Computed properties of ZrTi5BSb2 (Amm2)

ZrTi5BSb2 was built from Ti6BSb2 (P-62m; itself a constructed crystal) by replacing 16.7% of the Ti by Zr in an ordered pattern.

Method
r2SCAN: meta-GGA DFT (VASP), gave the structure
PBEsol: plane-wave DFT (VASP), relaxed for itself
PET-OMat-S: machine-learned potential, relaxed for itself

Computing times, on virtual CPUs of a shared Intel Xeon server
Method | k-points | One run
r2SCAN (VASP) | 6×6×10 | 2.4 min on 6 CPUs
PBEsol (VASP) | 6×6×10 | 3 min on 2 CPUs
PET-OMat-S | n/a | under 1 s on 1 CPU
One run is the wall time to compute the 9-atom cell from scratch, at fixed geometry with those k-points, plus any analysis of its bands, orbitals and charges, which differs between methods.

The density of states is a broadened average over interpolated bands, and can be 20% or more from the value at the Fermi level itself.

Structure
The crystal is orthorhombic (Amm2). Its primitive cell in JSON:
{"lattice_angstrom": [[7.0935, 0.0433, 0.0], [-3.5093, 6.0782, 0.0], [0.0, 0.0, 3.6194]], "species": ["B", "Zr", "Ti", "Ti", "Ti", "Ti", "Ti", "Sb", "Sb"], "fractional": [[0.0, 0.0039, 0.0], [0.0, 0.6144, 0.0], [0.629, 0.0016, 0.0], [0.371, 0.3726, 0.0], [0.0, 0.2254, 0.5], [0.2198, 0.0027, 0.5], [0.7802, 0.783, 0.5], [0.6539, 0.325, 0.5], [0.3461, 0.6712, 0.5]]}

Stability
At 0 K, PET-OMat-S finds no imaginary vibration in a supercell of 18 atoms. Its r2SCAN energy of mixing from Ti6BSb2 and Zr6BSb2 in the P-62m structure is −10 meV/atom.

Properties
Property | Method and value
Formation energy (eV/atom) | r2SCAN gives −0.630, PBEsol gives −0.614, PET-OMat-S gives −0.539
Volume per atom (Å³) | r2SCAN gives 17.40, PBEsol gives 16.89, PET-OMat-S gives 17.52
Bulk modulus (GPa) | PET-OMat-S gives 119
Density of states within 0.4 eV of E_F (states/eV per atom) | r2SCAN gives 0.54, PBEsol gives 0.64

It has no band gap in r2SCAN, and the states at the Fermi level are mainly Ti d.